Relaxed structures from a DFT study of an O vacancy near the interface of amorphous Al2O3 on β-Ga2O3(-201)

They can include metastable forms and reference structures, such as a clean host or a free molecule. Learned potentials proposed many of the starting structures, and made any amorphous part.

A reaction's end (Al48Ga60HO161, charge +1), relaxed in r2SCAN:
270
Lattice="10.5862 0 0 0.3246 10.5813 0 0 0 25.3893" pbc="T T T"
Al 0.463 9.932 0.024
Ga 5.972 8.677 0.121
Ga 3.682 6.654 0.205
Ga 9.883 2.253 0.342
Ga 7.832 0.138 0.416
Ga 1.692 4.234 0.432
O 3.378 4.854 0.825
O 5.449 6.939 0.789
O 7.602 9.075 1.044
O 0.986 2.674 1.091
O 0.398 5.513 1.074
O 4.764 9.944 1.104
O 9.594 0.465 1.182
O 3.882 1.906 1.235
O 6.211 4.013 1.155
O 8.39 6.131 1.163
O 6.653 1.424 1.268
O 2.616 7.682 1.284
O 10.49 8.486 1.313
O 1.852 10.424 1.314
O 8.825 3.378 1.418
Ga 6.462 5.879 2.013
Ga 4.343 3.756 2.078
Ga 2.082 1.596 2.224
Ga 1.044 7.174 2.231
Ga 8.694 8.018 2.18
Ga 3.218 9.268 2.155
Ga 5.075 0.783 2.404
Ga 7.274 2.893 2.47
Ga 9.39 4.94 2.469
Ga 10.848 10.105 2.625
O 4.948 5.298 3.132
O 2.774 3.2 3.172
O 7.128 7.351 3.162
O 3.324 0.38 3.296
O 5.508 2.519 3.329
O 9.9 6.707 3.26
O 7.673 4.632 3.355
O 2.072 6.028 3.436
O 4.287 8.187 3.426
O 1.499 8.822 3.4
O 0.635 1.07 3.491
O 9.265 9.438 3.461
O 6.449 10.253 3.518
O 8.321 1.768 3.607
O 10.523 3.933 3.582
Ga 3.79 6.488 3.942
Ga 5.992 8.527 4.008
Ga 7.794 0.097 4.136
Ga 10.011 2.262 4.131
Ga 1.667 4.35 4.065
Ga 3.21 0.519 5.143
Ga 9.766 6.867 5.122
Ga 5.378 2.65 5.175
Ga 7.563 4.772 5.194
Ga 1.405 8.937 5.23
O 4.9 0.968 5.737
O 9.262 5.205 5.75
O 7.068 3.091 5.76
O 0.851 7.277 5.758
O 3.075 9.44 5.769
O 4.231 3.838 5.945
O 1.494 4.484 5.939
O 6.418 5.965 5.942
O 3.671 6.605 5.861
O 8.616 8.038 5.946
O 5.871 8.713 5.902
O 7.69 0.255 5.986
O 2.079 1.715 5.961
O 9.875 2.387 5.989
O 10.815 10.152 5.958
Ga 0.529 1.123 6.94
Ga 4.859 5.386 6.924
Ga 1.908 6.225 6.949
Ga 4.115 8.352 6.931
Ga 9.252 9.565 6.934
Ga 8.11 2.029 6.98
Ga 2.683 3.255 6.969
Ga 10.295 4.136 6.985
Ga 7.061 7.485 6.955
Ga 6.268 10.48 6.966
O 9.337 0.747 7.933
O 6.579 1.44 8.034
O 0.911 2.893 7.995
O 8.742 3.543 8.045
O 3.112 5.018 7.978
O 0.36 5.649 8.029
O 5.288 7.127 7.965
O 2.554 7.763 7.97
O 7.473 9.234 7.987
O 4.737 9.89 8.005
O 1.54 0.064 8.228
O 3.718 2.194 8.213
O 5.903 4.337 8.207
O 8.093 6.428 8.23
O 10.282 8.533 8.226
Ga 5.404 2.658 8.741
Ga 3.243 0.505 8.766
Ga 7.592 4.762 8.799
Ga 9.791 6.854 8.799
Ga 1.409 8.943 8.77
Ga 9.325 0.726 9.732
Ga 0.751 3.057 9.845
Ga 2.969 5.156 9.834
Ga 5.158 7.267 9.818
Ga 7.345 9.366 9.838
O 0.307 1.35 10.404
O 2.461 3.479 10.389
O 4.66 5.601 10.405
O 6.846 7.697 10.407
O 9.045 9.751 10.42
O 3.153 0.65 10.637
O 5.323 2.796 10.621
O 4.022 8.458 10.626
O 1.268 9.091 10.638
O 5.93 0.01 10.69
O 8.147 1.908 10.721
O 10.194 4.232 10.693
O 7.464 4.877 10.682
O 1.841 6.349 10.668
O 9.669 6.976 10.677
H 8.811 1.872 11.461
Ga 3.482 2.428 11.645
Ga 4.652 9.98 11.649
Ga 1.34 0.265 11.652
Ga 6.379 1.589 11.669
Ga 5.665 4.573 11.679
Ga 0.298 5.787 11.693
Ga 7.863 6.716 11.72
Ga 2.48 7.877 11.675
Ga 10.103 8.713 11.698
Ga 8.665 3.883 11.833
O 1.953 1.809 12.621
O 4.111 3.966 12.628
O 10.672 10.297 12.624
O 4.748 1.204 12.724
O 6.937 3.264 12.723
O 6.32 6.082 12.687
O 8.517 8.215 12.67
O 2.881 9.615 12.677
O 9.587 2.462 12.778
O 9.106 5.472 12.819
O 0.701 7.527 12.799
O 5.759 8.973 12.84
O 1.265 4.641 12.86
O 3.494 6.847 12.944
Ga 8.969 0.714 13.375
Ga 0.723 2.943 13.364
Ga 7.465 9.571 13.381
Ga 2.945 5.151 13.456
Ga 5.196 7.33 13.469
Al 4.661 1.212 14.545
Al 2.787 9.735 14.455
Al 6.891 3.378 14.56
Al 0.567 7.658 14.625
Al 9.138 5.529 14.655
O 6.32 1.732 14.937
O 4.446 10.153 14.924
O 8.556 3.888 15.03
O 1.292 0.255 15.141
O 0.194 5.99 15.124
O 9.075 0.991 15.201
O 0.699 2.902 15.186
O 5.668 4.529 15.201
O 2.168 8.24 15.172
O 3.519 2.32 15.349
O 2.874 5.054 15.261
O 7.999 6.696 15.332
O 5.327 7.387 15.313
O 7.26 9.515 15.257
O 9.981 8.772 15.402
Al 6.419 6.085 15.931
Al 1.837 1.728 16.007
Al 7.295 0.684 16.143
Al 4.053 3.905 16.104
Al 9.631 2.735 16.198
Al 5.564 9.072 16.161
Al 10.504 10.37 16.175
Al 8.444 8.316 16.431
Al 1.361 5.174 16.457
O 5.619 0.169 17.034
O 7.939 2.308 17.008
Al 2.34 8.324 16.99
O 0.101 1.393 17.121
O 10.477 4.181 17.169
O 1.498 6.794 17.345
O 6.737 8.104 17.342
O 3.949 9.068 17.255
O 8.705 10.223 17.261
O 2.645 4.18 17.427
O 6.919 5.258 17.396
O 2.595 1.055 17.543
O 1.036 9.479 17.451
O 5.087 3.516 17.657
O 9.301 7.198 17.7
Al 4.082 0.158 17.917
Al 6.967 3.408 18.089
Al 1.069 0.447 18.294
Al 8.208 5.942 18.365
Al 3.806 4.111 18.726
Al 0.317 7.417 18.695
Al 7.784 0.511 18.856
Al 10.217 4.095 18.908
O 8.463 4.247 18.971
Al 6.615 8.26 19.122
O 6.628 1.903 19.154
O 10.698 5.738 19.549
O 2.1 7.906 19.612
O 4.369 0.437 19.664
O 4.168 5.558 19.658
O 7.476 6.797 19.724
O 4.913 8.332 19.714
O 7.533 9.616 19.73
O 0.464 2.861 19.847
O 9.142 0.677 19.904
O 10.295 8.578 19.925
O 1.165 0.167 19.958
O 3.485 2.928 19.995
Al 3.599 7.169 20.119
Al 5.216 2.057 20.275
Al 1.937 3.057 20.816
Al 1.229 9.098 20.85
Al 4.409 9.707 20.797
Al 10.527 1.265 20.911
Al 9.056 9.587 20.884
O 5.814 3.711 20.958
Al 5.028 5.29 21.335
Al 0.324 5.809 21.301
Al 7.984 6.484 21.398
O 1.663 4.648 21.664
O 9.24 5.227 21.836
O 4.081 6.85 21.803
O 2.91 9.416 21.767
O 8.645 8.019 21.931
O 10.601 10.227 21.929
O 5.401 1.464 21.972
O 1.568 1.815 21.954
O 0.907 7.312 21.996
O 6.404 6.229 22.077
O 5.536 9.307 22.089
O 9.496 2.2 22.24
O 8.143 10.536 22.327
Al 6.157 0.057 22.748
Al 5.608 3.126 22.756
O 4.289 4.395 22.759
Al 5.48 7.631 22.827
Al 8.893 3.727 22.896
Al 9.26 0.638 23.218
Al 2.648 4.748 23.164
O 7.193 3.695 23.486
Al 3.101 9.398 23.557
Al 1.738 1.709 23.676
Al 0.978 7.36 23.729
Al 8.624 8.282 23.679
O 6.915 7.953 23.996
O 3.054 0.52 24.101
O 2.062 3.396 24.15
O 2.189 6.117 24.217
O 9.866 7.033 24.241
O 4.264 8.143 24.192
O 1.525 8.94 24.264
O 0.238 1.02 24.363
O 5.271 2.411 24.405
O 9.753 4.134 24.414
O 9.41 9.719 24.411
O 6.198 10.49 24.506
O 8.259 1.666 24.682
Al 4.487 0.966 25.138
Al 6.82 2.875 25.137
Al 9.582 5.65 25.294

A reaction's end (Al48Ga60HO161, charge +1), relaxed in HSE06:
270
Lattice="10.5862 0 0 0.3246 10.5813 0 0 0 25.3893" pbc="T T T"
Al 0.462 9.936 0.023
Ga 5.97 8.684 0.111
Ga 3.671 6.661 0.21
Ga 9.874 2.256 0.347
Ga 7.834 0.145 0.419
Ga 1.682 4.238 0.429
O 3.369 4.858 0.814
O 5.442 6.947 0.772
O 7.602 9.08 1.027
O 0.983 2.674 1.076
O 0.393 5.517 1.069
O 4.762 9.953 1.102
O 9.592 0.468 1.173
O 3.881 1.909 1.233
O 6.205 4.015 1.152
O 8.388 6.134 1.165
O 6.65 1.431 1.259
O 2.612 7.69 1.292
O 10.484 8.494 1.318
O 1.844 10.427 1.317
O 8.818 3.383 1.419
Ga 6.45 5.89 2.005
Ga 4.336 3.763 2.069
Ga 2.071 1.604 2.223
Ga 1.034 7.19 2.24
Ga 8.686 8.03 2.181
Ga 3.214 9.28 2.153
Ga 5.067 0.794 2.404
Ga 7.267 2.901 2.468
Ga 9.375 4.948 2.472
Ga 10.839 10.111 2.623
O 4.932 5.315 3.11
O 7.112 7.367 3.145
O 2.759 3.215 3.153
O 3.314 0.391 3.294
O 5.503 2.527 3.326
O 9.888 6.716 3.263
O 7.662 4.637 3.357
O 2.065 6.037 3.433
O 4.282 8.196 3.423
O 1.48 8.836 3.412
O 0.617 1.081 3.48
O 9.25 9.456 3.452
O 6.447 10.264 3.516
O 8.314 1.773 3.609
O 10.512 3.935 3.578
Ga 3.78 6.501 3.936
Ga 5.984 8.541 4.004
Ga 10.001 2.268 4.142
Ga 1.653 4.36 4.053
Ga 7.788 0.107 4.152
Ga 3.196 0.523 5.144
Ga 9.758 6.88 5.129
Ga 5.381 2.647 5.176
Ga 7.56 4.768 5.199
Ga 1.385 8.956 5.245
O 4.89 0.968 5.725
O 9.258 5.212 5.738
O 7.067 3.089 5.762
O 0.846 7.287 5.752
O 3.065 9.443 5.76
O 4.234 3.835 5.947
O 1.494 4.488 5.926
O 6.419 5.967 5.945
O 3.671 6.609 5.855
O 5.871 8.716 5.898
O 7.688 0.259 6.002
O 2.061 1.709 5.964
O 9.866 2.385 5.999
O 8.621 8.051 5.968
O 10.801 10.159 6.005
Ga 2.67 3.257 6.946
Ga 4.85 5.396 6.914
Ga 1.904 6.233 6.943
Ga 4.105 8.359 6.931
Ga 0.506 1.136 6.978
Ga 8.106 2.027 7.008
Ga 10.284 4.141 6.979
Ga 7.056 7.492 6.95
Ga 9.236 9.588 6.985
Ga 6.258 10.485 6.967
O 9.308 0.779 8.018
O 6.539 1.455 8.013
O 0.908 2.902 7.986
O 8.727 3.567 8.027
O 3.106 5.031 7.974
O 0.352 5.656 8.002
O 5.283 7.141 7.968
O 2.534 7.781 7.954
O 7.463 9.241 8.004
O 4.725 9.899 7.989
O 1.539 0.072 8.233
O 3.695 2.2 8.196
O 5.889 4.354 8.198
O 8.083 6.433 8.229
O 10.266 8.534 8.248
Ga 3.239 0.511 8.75
Ga 5.375 2.681 8.707
Ga 7.575 4.769 8.791
Ga 9.785 6.846 8.779
Ga 1.39 8.96 8.759
Ga 0.784 3.039 9.835
Ga 2.981 5.161 9.833
Ga 5.184 7.265 9.825
Ga 9.22 0.881 9.865
Ga 7.382 9.348 9.857
O 0.318 1.355 10.414
O 2.477 3.483 10.388
O 4.668 5.607 10.418
O 6.872 7.681 10.428
O 9.05 9.803 10.465
O 3.165 0.644 10.623
O 5.258 2.815 10.585
O 4.046 8.447 10.644
O 1.285 9.083 10.63
O 8.059 2.021 10.746
O 10.214 4.209 10.653
O 7.47 4.86 10.671
O 1.841 6.335 10.675
O 9.681 6.97 10.657
O 6.283 10.559 10.722
Ga 6.382 1.643 11.544
Ga 1.381 0.271 11.612
Ga 3.504 2.435 11.636
Ga 10.129 8.699 11.649
Ga 4.668 9.983 11.646
Ga 8.674 3.643 11.68
Ga 5.684 4.569 11.689
Ga 0.274 5.747 11.679
Ga 7.905 6.614 11.693
Ga 2.482 7.866 11.661
O 1.993 1.808 12.625
O 4.126 3.967 12.633
O 10.718 10.268 12.61
O 4.788 1.192 12.699
O 6.915 3.253 12.722
O 6.333 6.071 12.694
O 8.555 8.165 12.651
O 2.897 9.617 12.666
O 9.118 5.402 12.765
O 0.699 7.531 12.789
O 9.703 2.537 12.856
O 1.302 4.665 12.854
O 5.737 8.926 12.858
H 7.685 0.275 12.956
O 3.483 6.847 12.954
Ga 9.266 0.85 13.379
Ga 0.822 2.99 13.393
Ga 2.969 5.152 13.455
Ga 5.177 7.279 13.47
Ga 7.424 9.292 13.463
Al 2.793 9.733 14.44
Al 4.684 1.2 14.518
Al 6.905 3.362 14.536
Al 9.15 5.5 14.593
Al 0.568 7.644 14.611
O 6.346 1.706 14.922
O 4.454 10.147 14.917
O 8.561 3.877 15.047
O 1.294 0.252 15.128
O 0.197 5.974 15.109
O 9.072 0.949 15.18
O 0.742 2.905 15.215
O 5.686 4.508 15.203
O 2.165 8.243 15.164
O 2.89 5.037 15.258
O 8.022 6.68 15.306
O 5.359 7.369 15.311
O 7.282 9.499 15.263
O 3.547 2.301 15.352
O 9.984 8.755 15.407
Al 6.45 6.056 15.911
Al 1.861 1.708 16.003
Al 7.307 0.682 16.139
Al 4.067 3.893 16.107
Al 9.653 2.754 16.218
Al 5.561 9.052 16.175
Al 10.497 10.351 16.194
Al 1.375 5.163 16.452
Al 8.468 8.288 16.455
O 5.63 0.145 17.027
O 7.959 2.289 17.008
Al 2.336 8.321 16.977
O 0.098 1.377 17.114
O 10.495 4.176 17.182
O 3.952 9.056 17.245
O 1.5 6.791 17.339
O 6.757 8.099 17.343
O 8.716 10.218 17.253
O 2.669 4.184 17.425
O 6.937 5.252 17.388
O 1.042 9.477 17.447
O 2.599 1.038 17.539
O 5.101 3.518 17.662
O 9.312 7.185 17.711
Al 4.09 0.146 17.909
Al 6.979 3.402 18.078
Al 1.071 0.444 18.291
Al 8.213 5.935 18.369
Al 3.82 4.114 18.73
Al 0.334 7.404 18.705
Al 7.791 0.509 18.855
Al 10.223 4.096 18.918
O 8.47 4.241 18.962
O 6.634 1.901 19.146
Al 6.626 8.256 19.123
O 10.699 5.735 19.558
O 2.106 7.899 19.609
O 4.374 0.435 19.653
O 4.173 5.559 19.664
O 7.48 6.791 19.724
O 4.92 8.335 19.704
O 7.546 9.612 19.721
O 0.466 2.861 19.85
O 9.144 0.673 19.904
O 10.307 8.576 19.922
O 1.164 0.169 19.954
O 3.485 2.928 19.992
Al 3.607 7.171 20.121
Al 5.222 2.059 20.271
Al 1.938 3.057 20.817
Al 1.234 9.099 20.843
Al 4.415 9.708 20.789
Al 10.528 1.264 20.915
Al 9.066 9.586 20.882
O 5.809 3.709 20.958
Al 5.027 5.289 21.34
Al 0.321 5.805 21.31
Al 7.985 6.482 21.402
O 1.662 4.646 21.663
O 9.236 5.222 21.836
O 4.091 6.854 21.799
O 2.915 9.415 21.757
O 8.651 8.015 21.924
O 10.603 10.226 21.923
O 5.412 1.462 21.963
O 1.564 1.817 21.953
O 0.906 7.306 21.997
O 6.404 6.231 22.075
O 5.54 9.311 22.078
O 9.492 2.197 22.242
O 8.147 10.524 22.331
Al 6.16 0.056 22.747
Al 5.604 3.122 22.754
O 4.284 4.393 22.755
Al 5.481 7.638 22.821
Al 8.885 3.722 22.904
Al 9.262 0.636 23.22
Al 2.646 4.751 23.163
O 7.186 3.685 23.485
Al 3.101 9.402 23.549
Al 1.73 1.714 23.676
Al 0.976 7.364 23.729
Al 8.624 8.293 23.669
O 6.916 7.965 23.982
O 3.047 0.524 24.095
O 2.05 3.403 24.144
O 2.192 6.125 24.21
O 9.863 7.038 24.238
O 4.263 8.152 24.181
O 1.526 8.943 24.26
O 0.234 1.021 24.36
O 5.266 2.406 24.399
O 9.738 4.144 24.414
O 9.416 9.722 24.407
O 6.186 10.49 24.498
O 8.258 1.667 24.682
Al 4.482 0.965 25.138
Al 6.811 2.867 25.139
Al 9.579 5.657 25.297

A reaction's end (Al48Ga60HO161, charge +1), relaxed in HSE06:
270
Lattice="10.5862 0 0 0.3246 10.5813 0 0 0 25.3893" pbc="T T T"
Al 0.466 9.927 0.025
Ga 5.969 8.68 0.111
Ga 3.672 6.655 0.21
Ga 7.837 0.14 0.424
Ga 9.876 2.25 0.35
Ga 1.684 4.234 0.428
O 3.371 4.853 0.811
O 5.443 6.942 0.77
O 7.604 9.074 1.024
O 0.986 2.668 1.073
O 6.205 4.01 1.15
O 0.396 5.511 1.068
O 4.762 9.95 1.1
O 9.594 0.464 1.174
O 3.882 1.905 1.231
O 8.39 6.129 1.164
O 6.651 1.428 1.256
O 2.612 7.686 1.289
O 10.487 8.489 1.316
O 1.846 10.422 1.316
O 8.819 3.38 1.417
Ga 6.451 5.886 2.005
Ga 4.337 3.76 2.07
Ga 2.073 1.6 2.224
Ga 1.036 7.186 2.24
Ga 8.687 8.025 2.181
Ga 3.214 9.275 2.153
Ga 5.066 0.791 2.405
Ga 7.268 2.898 2.468
Ga 9.376 4.944 2.473
Ga 10.841 10.107 2.624
O 4.933 5.312 3.108
O 7.113 7.364 3.143
O 2.759 3.212 3.151
O 3.314 0.387 3.292
O 5.503 2.524 3.324
O 9.89 6.713 3.26
O 7.662 4.635 3.355
O 2.067 6.033 3.43
O 4.284 8.191 3.419
O 1.482 8.832 3.41
O 9.251 9.453 3.449
O 0.618 1.079 3.478
O 6.449 10.26 3.511
O 8.316 1.77 3.604
O 10.514 3.931 3.575
Ga 3.781 6.498 3.938
Ga 5.984 8.538 4.004
Ga 10.002 2.265 4.141
Ga 1.654 4.357 4.054
Ga 7.789 0.104 4.15
Ga 3.196 0.522 5.144
Ga 9.758 6.879 5.127
Ga 5.381 2.646 5.176
Ga 7.56 4.767 5.198
Ga 1.385 8.953 5.244
O 4.891 0.966 5.72
O 9.259 5.21 5.733
O 0.847 7.284 5.748
O 7.068 3.088 5.756
O 3.066 9.44 5.756
O 4.234 3.834 5.948
O 1.495 4.488 5.925
O 6.418 5.966 5.944
O 3.67 6.608 5.855
O 5.87 8.714 5.895
O 7.689 0.257 5.998
O 2.062 1.709 5.963
O 9.867 2.386 5.996
O 8.62 8.05 5.962
O 10.802 10.159 5.998
Ga 2.671 3.256 6.948
Ga 4.851 5.395 6.916
Ga 1.901 6.235 6.945
Ga 7.058 7.49 6.948
Ga 4.103 8.359 6.932
Ga 0.506 1.134 6.976
Ga 8.106 2.028 7.005
Ga 10.284 4.144 6.979
Ga 9.238 9.586 6.98
Ga 6.257 10.484 6.963
O 9.312 0.779 8.009
O 6.539 1.455 8.004
O 0.908 2.904 7.983
O 8.727 3.57 8.021
O 3.105 5.032 7.974
O 0.35 5.659 8.004
O 5.281 7.139 7.965
O 2.531 7.782 7.955
O 7.463 9.237 7.994
O 4.721 9.899 7.984
O 1.539 0.071 8.231
O 3.697 2.2 8.199
O 5.891 4.352 8.2
O 8.084 6.433 8.229
O 10.266 8.534 8.244
Ga 5.378 2.679 8.71
Ga 3.238 0.511 8.755
Ga 7.577 4.769 8.799
Ga 9.784 6.849 8.788
Ga 1.387 8.962 8.768
Ga 0.782 3.045 9.831
Ga 2.977 5.166 9.831
Ga 5.182 7.264 9.82
Ga 7.381 9.342 9.846
Ga 9.223 0.887 9.855
O 0.318 1.361 10.41
O 2.475 3.487 10.383
O 4.666 5.606 10.414
O 6.867 7.682 10.425
O 9.042 9.813 10.453
O 3.161 0.645 10.628
O 5.268 2.807 10.592
O 4.039 8.441 10.64
O 1.278 9.086 10.637
O 8.05 2.053 10.689
O 10.216 4.213 10.655
O 7.469 4.865 10.678
O 1.842 6.333 10.686
O 9.682 6.978 10.664
O 6.255 10.562 10.668
Ga 6.413 1.606 11.508
Ga 1.348 0.275 11.635
Ga 3.499 2.439 11.621
Ga 4.663 9.973 11.629
Ga 8.678 3.644 11.671
Ga 5.682 4.574 11.68
Ga 0.27 5.751 11.687
Ga 7.903 6.647 11.717
Ga 2.477 7.868 11.668
Ga 10.114 8.717 11.674
O 1.995 1.807 12.635
O 4.123 3.97 12.633
O 10.69 10.291 12.623
O 4.782 1.205 12.695
O 6.91 3.271 12.732
O 6.335 6.073 12.704
O 8.534 8.198 12.659
O 2.885 9.618 12.666
O 9.645 2.497 12.849
O 9.119 5.424 12.77
O 0.703 7.536 12.798
O 1.285 4.649 12.86
O 5.767 8.984 12.852
O 3.503 6.859 12.955
Ga 9.028 0.784 13.295
Ga 0.764 2.956 13.368
Ga 2.958 5.162 13.444
Ga 7.491 9.535 13.365
Ga 5.211 7.332 13.451
H 6.781 1.27 14.009
Al 2.767 9.725 14.432
Al 4.548 1.208 14.468
Al 6.924 3.511 14.509
Al 9.16 5.543 14.588
Al 0.568 7.659 14.611
O 6.353 1.698 14.801
O 4.42 10.162 14.907
O 8.57 3.923 15.035
O 1.294 0.259 15.138
O 0.2 5.996 15.116
O 9.062 0.968 15.183
O 0.723 2.907 15.197
O 5.677 4.538 15.226
O 2.162 8.245 15.173
O 2.879 5.055 15.254
O 8.024 6.699 15.324
O 5.352 7.403 15.301
O 7.28 9.537 15.255
O 3.539 2.33 15.363
O 9.991 8.77 15.415
Al 6.443 6.123 15.949
Al 1.829 1.729 16.018
Al 4.046 3.929 16.118
Al 5.575 9.081 16.144
Al 10.54 10.374 16.142
Al 7.355 0.633 16.195
Al 9.637 2.747 16.172
Al 1.366 5.18 16.447
Al 8.472 8.292 16.437
O 7.889 2.32 16.926
O 5.62 0.201 16.982
Al 2.344 8.333 16.986
O 0.095 1.393 17.11
O 10.493 4.176 17.166
O 3.963 9.079 17.237
O 1.502 6.801 17.343
O 6.75 8.105 17.333
O 8.712 10.219 17.306
O 2.665 4.2 17.428
O 6.924 5.27 17.4
O 1.051 9.493 17.439
O 2.592 1.059 17.541
O 5.092 3.519 17.66
O 9.31 7.188 17.708
Al 4.088 0.166 17.894
Al 6.968 3.404 18.065
Al 1.063 0.451 18.292
Al 8.226 5.926 18.368
Al 3.815 4.111 18.736
Al 0.33 7.401 18.703
Al 7.784 0.481 18.902
Al 10.227 4.083 18.901
O 8.472 4.221 18.938
O 6.644 1.893 19.136
Al 6.625 8.237 19.122
O 4.385 0.429 19.64
O 10.69 5.726 19.551
O 2.108 7.899 19.607
O 4.17 5.554 19.668
O 7.488 6.778 19.723
O 4.92 8.321 19.702
O 7.536 9.59 19.747
O 0.468 2.851 19.843
O 9.141 0.662 19.93
O 10.308 8.57 19.924
O 1.162 0.166 19.954
O 3.484 2.918 19.99
Al 3.603 7.166 20.127
Al 5.228 2.054 20.267
Al 1.937 3.048 20.816
Al 1.239 9.095 20.841
Al 4.422 9.701 20.781
Al 10.531 1.254 20.927
Al 9.073 9.567 20.903
O 5.811 3.702 20.951
Al 5.028 5.282 21.34
Al 0.319 5.795 21.305
Al 7.987 6.473 21.405
O 1.663 4.638 21.658
O 2.921 9.41 21.75
O 9.236 5.21 21.832
O 4.09 6.844 21.803
O 8.657 8.002 21.931
O 10.611 10.213 21.931
O 5.42 1.453 21.955
O 1.563 1.81 21.953
O 0.909 7.294 21.993
O 6.404 6.225 22.073
O 5.542 9.304 22.074
O 9.495 2.188 22.247
O 8.151 10.511 22.339
Al 6.162 0.046 22.748
O 4.284 4.381 22.748
Al 5.606 3.112 22.752
Al 5.482 7.633 22.822
Al 8.887 3.713 22.906
Al 9.264 0.628 23.228
Al 2.647 4.745 23.16
O 7.187 3.676 23.483
Al 3.103 9.397 23.545
Al 1.731 1.708 23.678
Al 0.978 7.355 23.726
Al 8.626 8.285 23.677
O 6.916 7.958 23.982
O 3.048 0.518 24.092
O 2.051 3.398 24.141
O 2.194 6.118 24.206
O 9.866 7.03 24.238
O 4.265 8.148 24.179
O 1.528 8.935 24.256
O 0.236 1.014 24.362
O 5.266 2.397 24.395
O 9.74 4.138 24.413
O 9.419 9.713 24.411
O 6.184 10.482 24.496
O 8.26 1.659 24.681
Al 4.482 0.956 25.138
Al 6.81 2.859 25.14
Al 9.581 5.65 25.297
